Relaxed structures from a DFT study of an interstitial O2 molecule in amorphous In-Zn oxide (In:Zn = 1:3)

They can include metastable forms and reference structures, such as a clean host or a free molecule. Learned potentials proposed many of the starting structures, and made any amorphous part.

A periodic cell (In18O83Zn54, net moment 2 μB), relaxed in r2SCAN:
155
Lattice="12.4215 0 0 0 12.4215 0 0 0 12.4215" pbc="T T T"
In 9.315 1.043 0.053
Zn 7.345 4.128 0.104
O 3.235 7.28 0.172
Zn 4.817 11.112 0.221
O 10.428 6.531 0.298
Zn 1.295 7.625 0.267
O 0.91 9.735 0.446
O 10.342 11.713 0.501
O 5.97 0.324 0.633
O 1.766 4.465 0.601
Zn 10.567 4.493 0.604
In 3.791 5.16 0.568
Zn 1.071 2.482 0.666
O 5.478 9.233 0.749
O 0.266 0.616 0.819
In 4.552 1.809 0.977
O 8.787 4.231 1.55
O 7.686 6.994 1.498
O 8.186 10.653 1.516
In 1.991 12.068 1.464
O 11.801 3.323 1.619
O 2.636 1.684 1.682
O 5.107 3.654 1.712
Zn 11.114 7.469 1.797
O 0.556 6.906 1.913
Zn 6.21 5.782 1.987
In 4.088 8.279 1.996
In 7.185 8.942 2.048
O 8.742 1.169 2.075
O 3.822 11.214 2.067
Zn 7.247 12.296 2.094
Zn 11.646 1.298 2.295
Zn 10.055 10.943 2.263
In 0.672 4.891 2.437
O 4.367 6.228 2.442
Zn 0.599 9.477 2.403
O 11.089 9.297 2.553
Zn 8.828 5.85 2.718
Zn 8.463 2.915 2.934
O 2.349 8.665 3.058
O 1.215 11.174 3.277
O 10.408 6.575 3.395
Zn 5.085 3.034 3.499
O 2.385 4.237 3.494
O 5.655 8.631 3.55
O 10.815 12.281 3.479
Zn 2.223 2.268 3.582
Zn 4.509 12.263 3.557
O 7.181 5.657 3.803
O 8.328 8.839 3.793
O 6.466 11.979 3.844
O 0.412 1.683 3.886
O 6.905 2.51 4.047
Zn 2.739 10.266 4.113
O 3.95 1.567 4.156
Zn 3.832 5.528 4.156
Zn 9.378 0.721 4.315
In 10.226 8.545 4.45
O 12.342 4.671 4.472
Zn 1.575 7.671 4.529
Zn 0.142 12.249 4.493
O 9.66 2.697 4.571
Zn 6.03 10.208 4.708
Zn 11.617 2.9 4.782
Zn 6.771 4.264 5.043
In 7.279 7.491 4.968
O 4.81 4.17 5.107
O 12.202 8.004 5.114
O 4.228 10.989 5.065
Zn 6.633 0.949 5.248
Zn 11.228 6.103 5.162
Zn 1.671 4.526 5.384
O 2.584 6.357 5.518
O 9.311 6.972 5.875
O 2.141 9.251 5.947
O 8.448 0.446 6.013
Zn 3.986 2.555 5.96
O 10.391 9.974 5.976
O 7.128 9.629 6.203
O 2.151 2.94 6.303
O 0.386 11.765 6.319
In 0.047 9.691 6.387
O 6.077 6.845 6.492
O 11.28 2.384 6.726
In 9.194 2.659 6.715
Zn 3.522 10.489 6.734
O 5.408 1.461 6.766
O 7.415 3.791 6.782
Zn 3.209 7.737 6.89
In 8.76 10.851 6.897
O 11.749 5.769 7.042
Zn 11.652 0.561 7.318
Zn 6.738 5.429 7.666
O 4.248 5.653 7.709
O 3.56 4.657 7.814
In 9.736 6.414 7.834
O 4.478 9.035 7.751
Zn 11.658 3.918 7.886
Zn 0.994 5.943 7.885
In 6.49 8.416 7.93
Zn 1.736 2.493 8.132
O 10.242 11.853 8.235
Zn 4.404 0.573 8.307
In 6.577 2.408 8.29
O 9.804 4.337 8.304
O 3.202 11.504 8.352
O 2.224 7.171 8.505
O 0.303 9.794 8.453
Zn 1.282 11.651 8.604
O 0.564 1.042 8.67
O 8.591 2.036 8.691
O 7.769 6.825 8.663
O 0.894 4.21 8.819
O 7.923 9.922 8.759
O 3.434 2.102 9.042
O 6.022 4.23 9.196
O 6.094 0.606 9.354
O 10.574 7.495 9.377
Zn 4.046 10.02 9.433
Zn 11.251 10.649 9.421
Zn 0.89 8.316 9.52
Zn 9.332 0.476 9.576
Zn 6.914 11.255 9.797
Zn 9.137 8.703 9.892
Zn 4.332 3.629 10.03
O 5.427 7.429 10.033
In 9.434 3.548 10.238
O 2.584 9.12 10.346
Zn 6.588 5.845 10.399
In 3.377 7.118 10.419
Zn 12.384 1.12 10.617
O 0.363 11.561 10.553
O 5.405 10.467 10.711
Zn 2.991 1.294 10.819
O 10.492 1.636 10.784
O 3.225 5.033 10.768
In 1.074 4.516 10.929
Zn 11.17 6.498 10.903
O 0.736 6.865 10.917
O 10.436 9.856 10.924
O 8.212 12.131 11.035
O 11.269 4.476 11.122
O 8.344 5.225 11.092
Zn 6.472 1.188 11.237
O 1.366 2.374 11.153
Zn 1.937 10.595 11.348
O 4.705 2.251 11.403
Zn 6.066 8.697 11.378
O 8.012 8.64 11.523
O 7.944 2.491 11.646
O 3.075 12.065 11.906
Zn 8.88 10.468 12.038
Zn 8.575 6.876 12.191
Zn 11.791 10.783 12.152
O 5.851 5.394 12.33

A periodic cell (In18O83Zn54, net moment 2 μB), relaxed in HSE06:
155
Lattice="12.4215 0 0 0 12.4215 0 0 0 12.4215" pbc="T T T"
In 9.316 1.023 0.016
Zn 7.374 4.121 0.11
O 3.236 7.261 0.182
Zn 4.808 11.117 0.234
O 10.426 6.542 0.3
Zn 1.294 7.593 0.272
O 0.871 9.679 0.42
O 10.34 11.697 0.474
O 5.959 0.332 0.643
O 1.77 4.47 0.601
Zn 10.566 4.503 0.607
In 3.789 5.15 0.582
Zn 1.06 2.488 0.669
O 0.265 0.626 0.837
O 5.461 9.234 0.761
In 4.548 1.808 0.976
O 7.673 7.005 1.497
O 8.18 10.642 1.514
In 1.994 12.105 1.468
O 11.806 3.343 1.626
O 8.79 4.234 1.564
O 2.64 1.699 1.675
O 5.071 3.637 1.72
Zn 11.121 7.466 1.812
O 0.552 6.882 1.918
O 8.755 1.175 2.015
Zn 6.209 5.786 1.999
In 4.092 8.259 1.997
In 7.179 8.943 2.05
O 3.807 11.249 2.075
Zn 7.263 12.302 2.088
Zn 10.057 10.948 2.242
Zn 11.636 1.308 2.3
In 0.673 4.884 2.441
O 4.366 6.222 2.442
Zn 0.602 9.495 2.382
O 11.091 9.303 2.559
Zn 8.825 5.862 2.712
Zn 8.485 2.884 2.932
O 2.356 8.665 3.042
O 1.22 11.179 3.253
O 10.397 6.594 3.403
Zn 5.096 3.028 3.507
O 2.372 4.243 3.494
O 5.657 8.632 3.533
O 10.8 12.284 3.474
Zn 2.223 2.275 3.576
Zn 4.525 12.266 3.57
O 7.189 5.659 3.808
O 8.331 8.816 3.786
O 6.478 11.988 3.842
O 0.408 1.689 3.885
O 6.917 2.516 4.049
Zn 2.752 10.271 4.08
O 3.947 1.569 4.151
Zn 3.823 5.529 4.161
Zn 9.414 0.703 4.389
In 10.229 8.556 4.445
O 12.331 4.677 4.47
Zn 1.577 7.692 4.531
Zn 0.145 12.249 4.465
O 9.665 2.677 4.59
Zn 6.04 10.204 4.692
Zn 11.626 2.904 4.801
Zn 6.766 4.265 5.049
In 7.312 7.475 4.965
O 4.81 4.171 5.1
O 12.201 8.027 5.114
O 4.234 10.977 5.055
Zn 11.236 6.121 5.166
Zn 6.645 0.956 5.253
Zn 1.661 4.532 5.376
O 2.581 6.368 5.513
Zn 3.976 2.555 5.946
O 9.338 6.972 5.883
O 2.133 9.266 5.943
O 8.441 0.431 6.04
O 10.381 9.966 5.98
O 7.144 9.636 6.186
O 2.146 2.954 6.311
O 0.355 11.762 6.29
In 0.038 9.704 6.381
O 6.133 6.837 6.489
O 11.269 2.39 6.744
In 9.201 2.683 6.728
Zn 3.531 10.485 6.725
O 5.411 1.482 6.771
O 7.432 3.803 6.785
Zn 3.176 7.762 6.895
In 8.762 10.845 6.9
O 11.764 5.773 7.053
Zn 11.659 0.559 7.322
Zn 6.812 5.448 7.698
O 4.263 5.643 7.683
O 4.497 9.028 7.744
O 3.575 4.679 7.795
In 9.764 6.43 7.835
Zn 11.653 3.93 7.896
Zn 0.992 5.934 7.932
In 6.509 8.431 7.884
Zn 1.738 2.49 8.138
O 10.234 11.856 8.231
Zn 4.41 0.585 8.314
In 6.579 2.42 8.281
O 9.801 4.358 8.318
O 3.217 11.5 8.344
O 0.306 9.791 8.438
O 2.236 7.163 8.517
Zn 1.298 11.636 8.624
O 0.575 1.022 8.668
O 8.586 2.061 8.681
O 7.803 6.886 8.656
O 7.905 9.937 8.738
O 0.888 4.201 8.842
O 3.431 2.099 9.055
O 6.017 4.226 9.191
O 6.104 0.627 9.347
O 10.579 7.489 9.381
Zn 4.047 10.004 9.426
Zn 11.246 10.641 9.397
Zn 0.912 8.323 9.52
Zn 9.32 0.495 9.557
Zn 6.899 11.26 9.792
Zn 9.1 8.675 9.875
Zn 4.335 3.616 10.05
O 5.406 7.403 10.07
In 9.43 3.558 10.24
Zn 6.541 5.819 10.444
In 3.37 7.107 10.441
O 2.592 9.112 10.356
Zn 12.38 1.107 10.61
O 0.36 11.542 10.551
O 5.398 10.468 10.71
Zn 2.978 1.295 10.833
O 10.486 1.641 10.772
O 3.225 5.027 10.778
In 1.077 4.508 10.941
Zn 11.177 6.492 10.908
O 0.745 6.842 10.911
O 10.403 9.851 10.884
O 8.205 12.135 11.021
O 11.262 4.47 11.127
O 8.331 5.229 11.087
Zn 6.472 1.193 11.239
O 1.35 2.372 11.159
O 4.696 2.233 11.412
Zn 6.054 8.703 11.38
Zn 1.923 10.574 11.377
O 7.998 8.637 11.519
O 7.957 2.492 11.627
O 3.053 12.053 11.918
Zn 8.866 10.463 12.022
Zn 11.759 10.725 12.114
Zn 8.573 6.88 12.198
O 5.847 5.359 12.359

A periodic cell (In18O83Zn54, charge -1, net moment 1 μB), relaxed in r2SCAN:
155
Lattice="12.4215 0 0 0 12.4215 0 0 0 12.4215" pbc="T T T"
In 9.294 1.053 0.05
Zn 7.343 4.129 0.094
O 3.234 7.271 0.164
Zn 1.3 7.642 0.206
Zn 4.806 11.106 0.23
O 10.425 6.538 0.277
O 0.933 9.787 0.479
O 10.321 11.728 0.522
O 5.951 0.327 0.621
O 1.758 4.464 0.609
Zn 10.57 4.506 0.592
In 3.801 5.141 0.557
Zn 1.06 2.48 0.682
O 0.237 0.606 0.811
O 5.464 9.229 0.763
In 4.49 1.781 0.947
O 8.788 4.249 1.543
O 7.724 7.025 1.509
O 8.172 10.676 1.529
In 1.954 12.023 1.456
O 11.795 3.341 1.622
O 2.595 1.647 1.703
O 5.056 3.616 1.688
O 0.534 6.936 1.839
Zn 11.086 7.473 1.787
Zn 6.227 5.829 1.968
In 4.06 8.28 2.004
O 8.724 1.189 2.071
In 7.178 8.963 2.05
O 3.806 11.211 2.081
Zn 7.224 12.322 2.092
Zn 11.633 1.307 2.29
Zn 10.048 10.945 2.282
In 0.676 4.932 2.43
O 4.38 6.23 2.432
Zn 0.608 9.385 2.435
O 11.075 9.295 2.554
Zn 8.845 5.856 2.732
Zn 8.459 2.934 2.922
O 2.353 8.64 3.113
O 1.167 11.161 3.262
O 10.434 6.563 3.412
Zn 5.071 3.021 3.478
O 2.385 4.239 3.477
O 10.79 12.303 3.483
Zn 2.216 2.264 3.598
O 5.655 8.64 3.551
Zn 4.481 12.256 3.581
O 7.182 5.667 3.796
O 8.323 8.849 3.794
O 6.451 11.993 3.842
O 0.393 1.693 3.88
O 6.901 2.513 4.029
Zn 3.835 5.521 4.129
Zn 2.699 10.307 4.129
O 3.945 1.569 4.173
Zn 9.366 0.758 4.324
O 12.364 4.683 4.467
In 10.216 8.53 4.454
Zn 0.127 12.257 4.485
O 9.648 2.737 4.569
Zn 1.673 7.75 4.741
Zn 6.014 10.223 4.717
Zn 11.614 2.924 4.778
In 7.238 7.508 4.943
Zn 6.777 4.257 5.023
O 4.819 4.169 5.083
O 12.205 8.021 5.104
O 4.225 10.98 5.096
Zn 6.619 0.959 5.244
Zn 11.321 6.143 5.199
Zn 1.696 4.517 5.373
O 2.651 6.324 5.554
O 9.272 7.001 5.874
O 2.049 9.374 5.881
O 8.441 0.479 6.017
Zn 3.993 2.594 5.988
O 10.37 9.992 5.955
O 7.14 9.685 6.21
O 2.135 2.91 6.272
O 0.328 11.819 6.325
O 5.924 6.973 6.421
In 0.01 9.735 6.379
O 11.269 2.431 6.721
In 9.185 2.73 6.717
Zn 3.512 10.319 6.742
O 5.408 1.465 6.766
O 7.371 3.818 6.787
In 8.767 10.891 6.896
Zn 3.733 7.327 6.975
O 11.846 5.818 7.078
Zn 11.611 0.61 7.325
Zn 6.489 5.411 7.639
O 4.414 5.582 7.762
Zn 1.238 5.814 7.826
In 9.688 6.413 7.817
O 4.533 8.998 7.8
Zn 11.674 3.984 7.872
In 6.556 8.447 7.921
O 3.519 4.635 7.971
Zn 1.734 2.479 8.109
O 10.24 11.856 8.248
Zn 4.409 0.516 8.267
In 6.583 2.389 8.294
O 9.806 4.351 8.278
O 3.205 11.447 8.325
O 0.299 9.808 8.445
O 2.32 7.184 8.476
Zn 1.292 11.671 8.54
O 7.675 6.741 8.562
O 0.543 1.04 8.665
O 8.607 2.047 8.683
O 0.895 4.162 8.839
O 7.948 9.932 8.773
O 3.394 1.995 9.026
O 6.095 0.582 9.344
O 6.074 4.122 9.316
O 10.483 7.483 9.38
Zn 0.969 8.298 9.415
Zn 4.047 10.002 9.446
Zn 11.28 10.667 9.445
Zn 9.326 0.483 9.581
Zn 6.911 11.25 9.824
Zn 4.258 3.614 9.893
Zn 9.161 8.763 9.925
O 5.444 7.397 10.079
In 9.427 3.558 10.222
Zn 6.59 5.804 10.37
In 3.391 7.083 10.396
O 2.591 9.103 10.363
Zn 12.38 1.136 10.605
O 0.366 11.578 10.558
O 5.405 10.455 10.727
Zn 2.971 1.268 10.809
O 10.483 1.647 10.787
O 3.229 5.006 10.798
In 1.073 4.513 10.934
Zn 11.178 6.508 10.877
O 0.734 6.867 10.868
O 10.462 9.879 10.954
O 8.218 12.131 11.037
O 11.262 4.481 11.109
O 8.352 5.232 11.084
Zn 6.424 1.229 11.221
O 1.358 2.37 11.172
Zn 1.927 10.591 11.319
O 4.661 2.254 11.381
Zn 6.058 8.68 11.396
O 8.012 8.662 11.536
O 7.929 2.492 11.64
O 3.066 12.053 11.918
Zn 8.888 10.482 12.058
Zn 8.571 6.883 12.181
Zn 11.812 10.853 12.191
O 5.879 5.415 12.376

A periodic cell (In18O83Zn54, charge -1, net moment 1 μB), relaxed in HSE06:
155
Lattice="12.4215 0 0 0 12.4215 0 0 0 12.4215" pbc="T T T"
In 9.303 1.031 0.011
Zn 7.375 4.121 0.096
O 3.23 7.253 0.178
Zn 1.293 7.613 0.216
Zn 4.798 11.113 0.242
O 10.426 6.553 0.281
O 0.894 9.726 0.452
O 10.327 11.711 0.497
O 5.945 0.336 0.626
O 1.758 4.469 0.611
Zn 10.571 4.52 0.595
In 3.799 5.131 0.569
Zn 1.053 2.491 0.683
O 0.237 0.625 0.83
O 5.448 9.232 0.779
In 4.49 1.78 0.939
O 7.71 7.036 1.507
O 8.171 10.665 1.528
In 1.958 12.071 1.461
O 11.799 3.364 1.632
O 8.793 4.25 1.556
O 2.604 1.669 1.694
O 5.019 3.6 1.695
O 0.531 6.907 1.849
Zn 11.097 7.47 1.807
O 8.74 1.194 2.005
Zn 6.229 5.826 1.97
In 4.065 8.258 2.005
In 7.174 8.965 2.052
O 3.792 11.253 2.081
Zn 7.242 12.329 2.085
Zn 11.625 1.323 2.297
Zn 10.054 10.952 2.264
In 0.676 4.923 2.437
O 4.383 6.223 2.429
Zn 0.611 9.415 2.415
O 11.078 9.302 2.567
Zn 8.842 5.867 2.723
Zn 8.487 2.899 2.918
O 2.359 8.644 3.092
O 1.176 11.174 3.238
O 10.419 6.581 3.422
Zn 5.082 3.006 3.482
O 2.373 4.247 3.479
O 5.663 8.633 3.538
O 10.776 12.311 3.479
Zn 2.217 2.275 3.592
Zn 4.495 12.258 3.594
O 7.189 5.661 3.795
O 8.325 8.825 3.789
O 6.461 11.999 3.836
O 0.391 1.703 3.882
O 6.915 2.507 4.023
Zn 3.833 5.519 4.13
Zn 2.705 10.308 4.107
O 3.938 1.569 4.171
Zn 9.41 0.742 4.409
O 12.355 4.693 4.471
In 10.215 8.536 4.455
Zn 0.132 12.26 4.46
O 9.653 2.719 4.593
Zn 1.668 7.771 4.734
Zn 6.025 10.22 4.701
Zn 11.625 2.932 4.801
In 7.254 7.488 4.926
Zn 6.778 4.246 5.018
O 4.824 4.165 5.069
O 12.2 8.035 5.113
O 4.232 10.964 5.085
Zn 6.633 0.96 5.248
Zn 11.322 6.159 5.209
Zn 1.692 4.534 5.369
O 2.653 6.343 5.54
O 9.287 6.994 5.883
O 2.037 9.397 5.866
O 8.433 0.456 6.045
Zn 3.986 2.596 5.974
O 10.362 9.981 5.962
O 7.155 9.697 6.194
O 2.134 2.934 6.282
O 0.297 11.816 6.297
O 5.957 6.97 6.403
In 0.004 9.745 6.373
O 11.261 2.438 6.742
In 9.195 2.767 6.735
Zn 3.514 10.314 6.732
O 5.413 1.481 6.768
O 7.384 3.829 6.785
In 8.771 10.883 6.899
Zn 3.725 7.32 6.981
O 11.852 5.821 7.092
Zn 11.621 0.609 7.33
Zn 6.509 5.425 7.652
O 4.418 5.571 7.733
In 9.681 6.419 7.822
O 4.55 8.987 7.785
Zn 11.673 3.997 7.884
Zn 1.218 5.827 7.879
In 6.572 8.459 7.866
O 3.534 4.664 7.992
Zn 1.738 2.483 8.116
O 10.232 11.859 8.244
Zn 4.416 0.525 8.274
In 6.586 2.397 8.283
O 9.804 4.367 8.291
O 3.222 11.439 8.318
O 0.303 9.805 8.43
O 2.334 7.179 8.496
O 7.673 6.779 8.556
Zn 1.31 11.657 8.561
O 0.559 1.023 8.663
O 8.602 2.071 8.672
O 7.932 9.939 8.752
O 0.891 4.162 8.862
O 3.395 1.993 9.033
O 6.108 0.597 9.336
O 6.069 4.119 9.304
O 10.461 7.468 9.384
Zn 0.995 8.312 9.42
Zn 4.052 9.98 9.437
Zn 11.278 10.665 9.422
Zn 9.315 0.502 9.56
Zn 6.9 11.251 9.822
Zn 4.26 3.608 9.909
Zn 9.127 8.747 9.912
O 5.417 7.373 10.125
In 9.425 3.566 10.225
Zn 6.557 5.784 10.404
In 3.381 7.072 10.425
O 2.601 9.099 10.375
Zn 12.379 1.122 10.601
O 0.365 11.56 10.556
O 5.399 10.455 10.726
Zn 2.96 1.274 10.818
O 10.48 1.649 10.772
O 3.225 5 10.816
In 1.074 4.508 10.947
Zn 11.181 6.503 10.879
O 0.737 6.85 10.863
O 10.436 9.873 10.915
O 8.218 12.13 11.022
O 11.255 4.476 11.113
O 8.347 5.236 11.081
Zn 6.427 1.234 11.219
O 1.344 2.37 11.175
O 4.656 2.239 11.384
Zn 6.045 8.686 11.403
Zn 1.919 10.574 11.352
O 7.999 8.661 11.534
O 7.947 2.49 11.618
O 3.046 12.049 11.927
Zn 8.878 10.477 12.047
Zn 8.573 6.888 12.188
Zn 11.784 10.784 12.152
O 5.879 5.376 12.397

A periodic cell (In18O83Zn54, charge -2), relaxed in r2SCAN:
155
Lattice="12.4215 0 0 0 12.4215 0 0 0 12.4215" pbc="T T T"
In 9.263 1.078 0.108
Zn 7.261 4.186 0.163
O 3.227 7.379 0.172
Zn 1.289 7.815 0.202
Zn 4.753 11.122 0.169
O 10.323 6.637 0.366
In 3.83 5.271 0.546
O 0.907 9.869 0.478
O 0.191 0.467 0.586
O 1.868 4.502 0.643
O 5.866 0.343 0.694
Zn 0.744 2.437 0.718
Zn 10.464 4.64 0.667
O 5.433 9.195 0.802
O 10.275 11.747 0.807
In 4.507 1.922 1.192
In 1.96 11.936 1.252
O 2.448 1.623 1.374
O 8.039 10.596 1.546
O 8.707 4.277 1.639
O 7.529 6.879 1.579
O 11.794 3.644 1.664
O 5.261 3.817 1.823
O 0.557 6.987 1.824
Zn 11.095 7.405 1.918
O 3.743 11.033 1.966
O 8.646 1.182 2.107
In 3.966 8.367 2.072
In 7.086 8.852 2.098
Zn 7.187 12.298 2.101
Zn 11.529 0.359 2.156
Zn 6.062 5.719 2.25
In 0.89 5.03 2.424
O 4.199 6.271 2.545
Zn 0.519 9.485 2.46
Zn 9.774 10.688 2.486
O 11.029 9.216 2.647
Zn 8.285 2.902 2.931
Zn 8.747 5.878 2.856
O 2.254 8.762 3.164
O 1.076 11.344 3.184
O 4.17 1.481 3.305
O 0.093 1.628 3.337
Zn 2.193 2.012 3.286
Zn 4.598 12.069 3.395
O 10.391 6.493 3.537
Zn 11.273 3.09 3.591
O 2.409 4.028 3.558
Zn 5.014 3.149 3.653
O 5.607 8.629 3.654
O 10.628 11.97 3.714
O 8.304 8.813 3.794
O 6.53 11.969 3.914
O 7.112 5.742 3.988
Zn 2.548 10.484 4.133
O 6.844 2.564 4.162
O 12.343 4.561 4.332
Zn 3.594 5.487 4.303
Zn 9.38 0.743 4.404
O 9.606 2.716 4.495
Zn 0.195 0.108 4.58
In 10.157 8.443 4.592
Zn 1.701 7.908 4.845
Zn 6.017 10.24 4.775
O 4.205 10.999 5
Zn 6.745 4.281 5.146
In 7.133 7.591 5.107
O 12.204 8.053 5.129
O 1.698 1.587 5.201
O 4.759 4.202 5.25
Zn 11.548 6.1 5.159
Zn 6.594 0.981 5.309
Zn 1.304 3.625 5.271
O 2.715 6.546 5.658
O 1.962 9.626 5.897
O 9.079 7.098 5.994
O 8.405 0.492 6.099
O 10.285 9.932 6.062
O 2.751 1.207 6.174
O 7.092 9.609 6.273
Zn 3.914 2.852 6.385
O 0.187 11.892 6.391
In 12.348 9.779 6.456
O 5.779 6.901 6.649
In 9.292 2.809 6.718
Zn 3.57 10.395 6.697
O 5.447 1.609 6.85
O 11.294 2.474 6.837
O 7.488 3.875 6.842
O 2.284 3.878 6.87
O 11.876 5.865 7.032
Zn 3.826 7.39 7.022
In 8.731 10.91 6.966
Zn 1.734 0.054 7.492
Zn 11.516 0.699 7.532
Zn 1.514 5.63 7.477
Zn 6.653 5.475 7.671
In 9.775 6.487 7.841
O 4.52 9.113 7.808
Zn 11.701 4.071 7.899
In 6.504 8.477 8.106
O 3.299 11.594 8.245
O 9.827 4.442 8.35
O 10.205 11.86 8.33
Zn 4.461 0.67 8.38
In 6.667 2.473 8.351
Zn 1.737 2.775 8.449
O 12.411 9.382 8.443
O 2.491 6.99 8.461
O 7.719 6.811 8.65
O 0.647 1.184 8.654
O 8.666 2.107 8.743
O 7.891 10.003 8.842
O 0.797 4.397 9.005
O 5.923 4.29 9.133
O 3.469 2.186 9.152
Zn 0.968 8.057 9.295
Zn 3.957 10.128 9.439
Zn 11.313 10.574 9.426
O 6.119 0.709 9.468
O 10.403 7.48 9.507
Zn 9.319 0.505 9.661
Zn 6.887 11.338 9.902
O 5.45 7.503 10.012
Zn 9.118 8.791 10.001
Zn 4.345 3.701 10.135
In 9.473 3.603 10.283
O 2.522 9.105 10.252
Zn 6.607 5.88 10.361
In 3.407 7.15 10.412
O 0.167 11.574 10.536
Zn 12.406 1.098 10.582
O 5.37 10.48 10.726
O 3.207 5.093 10.795
O 10.48 1.657 10.869
O 0.707 6.896 10.943
Zn 2.934 1.4 10.98
Zn 11.145 6.556 10.982
O 10.345 9.979 11.019
Zn 1.756 10.651 11.032
In 1.045 4.625 11.051
O 8.32 5.231 11.137
O 8.209 12.152 11.139
O 1.262 2.448 11.212
O 11.21 4.539 11.233
Zn 6.371 1.293 11.367
Zn 6.006 8.708 11.437
O 4.64 2.349 11.581
O 7.946 8.639 11.602
O 7.895 2.534 11.713
O 3.018 11.993 11.737
Zn 8.815 10.478 12.138
O 5.787 5.405 12.172
Zn 11.71 10.935 12.204
Zn 8.465 6.868 12.265

A periodic cell (In18O83Zn54, charge -2), relaxed in HSE06:
155
Lattice="12.4215 0 0 0 12.4215 0 0 0 12.4215" pbc="T T T"
In 9.252 1.069 0.064
Zn 7.272 4.178 0.17
O 3.23 7.377 0.167
Zn 1.289 7.795 0.207
Zn 4.741 11.129 0.177
O 10.329 6.641 0.375
In 3.828 5.277 0.538
O 0.897 9.857 0.471
O 0.192 0.46 0.597
O 1.873 4.519 0.635
O 5.859 0.351 0.692
Zn 0.734 2.427 0.716
Zn 10.461 4.646 0.672
O 5.425 9.196 0.821
O 10.27 11.754 0.793
In 4.502 1.921 1.188
In 1.959 11.958 1.259
O 2.45 1.633 1.368
O 7.528 6.893 1.586
O 8.045 10.582 1.551
O 11.797 3.649 1.664
O 8.707 4.277 1.659
O 5.275 3.797 1.815
O 0.557 6.968 1.829
Zn 11.103 7.403 1.936
O 8.644 1.196 2.032
O 3.727 11.06 1.969
In 3.977 8.341 2.072
In 7.085 8.854 2.108
Zn 7.205 12.3 2.09
Zn 11.505 0.38 2.151
Zn 6.069 5.713 2.239
In 0.883 5.02 2.413
Zn 0.526 9.503 2.449
O 4.207 6.26 2.525
Zn 9.786 10.695 2.476
O 11.035 9.22 2.658
Zn 8.32 2.865 2.94
Zn 8.739 5.887 2.861
O 2.267 8.752 3.144
O 1.092 11.343 3.178
O 4.166 1.483 3.291
O 0.096 1.631 3.331
Zn 2.2 2.03 3.281
Zn 4.606 12.075 3.396
O 2.39 4.041 3.549
O 10.381 6.506 3.548
Zn 5.056 3.12 3.637
Zn 11.285 3.091 3.607
O 5.613 8.62 3.647
O 10.621 11.984 3.707
O 8.304 8.792 3.8
O 6.529 11.965 3.897
O 7.109 5.745 3.995
Zn 2.571 10.466 4.108
O 6.872 2.553 4.177
O 12.339 4.573 4.33
Zn 3.599 5.48 4.292
Zn 9.433 0.719 4.528
O 9.621 2.69 4.529
Zn 0.22 0.104 4.563
In 10.156 8.445 4.594
Zn 1.699 7.923 4.843
Zn 6.029 10.233 4.766
O 4.217 10.99 4.994
Zn 6.738 4.276 5.143
In 7.144 7.582 5.112
O 12.198 8.059 5.138
O 1.708 1.599 5.205
O 4.757 4.183 5.221
Zn 11.553 6.11 5.167
Zn 6.611 0.965 5.315
Zn 1.309 3.64 5.263
O 2.73 6.562 5.634
O 1.95 9.644 5.881
O 9.091 7.1 6.007
O 8.374 0.411 6.127
O 10.286 9.931 6.056
O 2.727 1.226 6.161
O 7.094 9.58 6.268
Zn 3.912 2.858 6.38
O 0.182 11.892 6.379
In 12.343 9.783 6.453
O 5.791 6.891 6.646
Zn 3.571 10.383 6.685
In 9.306 2.896 6.751
O 7.487 3.891 6.841
O 5.45 1.623 6.854
O 11.274 2.486 6.873
O 2.279 3.886 6.869
O 11.875 5.866 7.045
Zn 3.834 7.372 7.017
In 8.729 10.87 6.977
Zn 1.732 0.051 7.485
Zn 11.514 0.693 7.526
Zn 1.514 5.625 7.501
Zn 6.66 5.482 7.694
In 9.774 6.506 7.849
O 4.526 9.103 7.801
Zn 11.699 4.091 7.927
In 6.5 8.471 8.094
O 3.308 11.593 8.223
In 6.667 2.475 8.343
O 10.199 11.854 8.327
Zn 4.464 0.677 8.378
Zn 1.739 2.77 8.449
O 9.819 4.467 8.364
O 12.399 9.372 8.428
O 2.499 6.987 8.464
O 0.646 1.179 8.644
O 8.658 2.136 8.727
O 7.716 6.83 8.651
O 7.871 9.999 8.831
O 0.804 4.388 9.022
O 5.924 4.278 9.135
O 3.464 2.18 9.156
Zn 0.979 8.067 9.291
Zn 3.952 10.121 9.425
Zn 11.319 10.576 9.426
O 6.126 0.72 9.461
O 10.387 7.474 9.515
Zn 9.309 0.524 9.633
Zn 6.874 11.337 9.905
O 5.436 7.498 10.027
Zn 9.102 8.788 10.008
Zn 4.339 3.697 10.135
In 9.459 3.616 10.29
O 2.522 9.103 10.251
Zn 6.588 5.875 10.382
In 3.402 7.15 10.413
O 0.171 11.572 10.538
Zn 12.399 1.097 10.567
O 5.357 10.48 10.725
O 3.21 5.099 10.795
O 10.467 1.667 10.852
O 0.708 6.886 10.941
Zn 2.923 1.405 10.992
Zn 11.147 6.553 10.988
O 10.34 9.976 11.011
In 1.048 4.625 11.057
O 8.312 5.237 11.144
Zn 1.751 10.637 11.066
O 8.212 12.148 11.119
O 1.246 2.452 11.213
O 11.199 4.535 11.231
Zn 6.359 1.305 11.364
Zn 5.996 8.718 11.446
O 4.628 2.35 11.586
O 7.936 8.639 11.605
O 7.896 2.54 11.681
O 3.005 11.993 11.748
Zn 8.816 10.479 12.135
O 5.785 5.404 12.2
Zn 11.705 10.934 12.197
Zn 8.472 6.876 12.281
